Relaxed structures from a DFT study of a free-standing (100) film of 6 cation layers cut from polar orthorhombic (Pca21) HfO2; polar axis c, at -1.5% biaxial strain, bare

They can include metastable forms, forms that only their symmetry keeps from distorting, and reference structures, such as a clean host or a free molecule. Many lattices were held, and may come from another functional. Learned potentials proposed many of the starting structures, and made any amorphous part.

A bulk crystal (HfO2), relaxed in r2SCAN+rVV10 with the lattice of the film's plane held:
{"group": "Pca2_1", "cell": {"a": 5.28, "b": 4.939, "c": 4.963}, "sites": [["Hf", "4a", 0.0342, 0.2694, 0.2419], ["O", "4a", 0.127, 0.0785, 0.6163], ["O", "4a", 0.2374, 0.5452, 0.9908]]}

A film (12 Hf and 24 O atoms), relaxed in r2SCAN+rVV10:
36
Lattice="4.9395 0 0 0 4.9625 0 0 0 29.4" pbc="T T F"
O 2.455 2.455 6.983
O 0.046 0.178 7.181
Hf 1.284 3.73 7.928
Hf 3.661 1.315 8.132
O 4.711 2.875 8.819
O 2.359 0.003 9.088
O 2.34 2.493 9.596
O 4.676 0.474 9.953
Hf 3.652 3.739 10.545
Hf 1.321 1.271 10.876
O 0.344 3.017 11.449
O 2.665 0.011 11.879
O 2.679 2.497 12.19
O 0.355 0.562 12.658
Hf 1.336 3.736 13.201
Hf 3.634 1.261 13.544
O 4.606 3.054 14.084
O 2.287 0.014 14.573
O 2.287 2.495 14.827
O 4.606 0.573 15.316
Hf 3.634 3.742 15.856
Hf 1.336 1.254 16.199
O 0.355 3.043 16.742
O 2.679 0.016 17.21
O 2.666 2.493 17.521
O 0.345 0.536 17.951
Hf 1.322 3.753 18.524
Hf 3.653 1.258 18.855
O 4.677 2.955 19.447
O 2.341 0.012 19.804
O 2.361 2.484 20.313
O 4.713 0.394 20.581
Hf 3.662 3.796 21.268
Hf 1.285 1.248 21.472
O 0.049 2.66 22.219
O 2.457 4.937 22.417
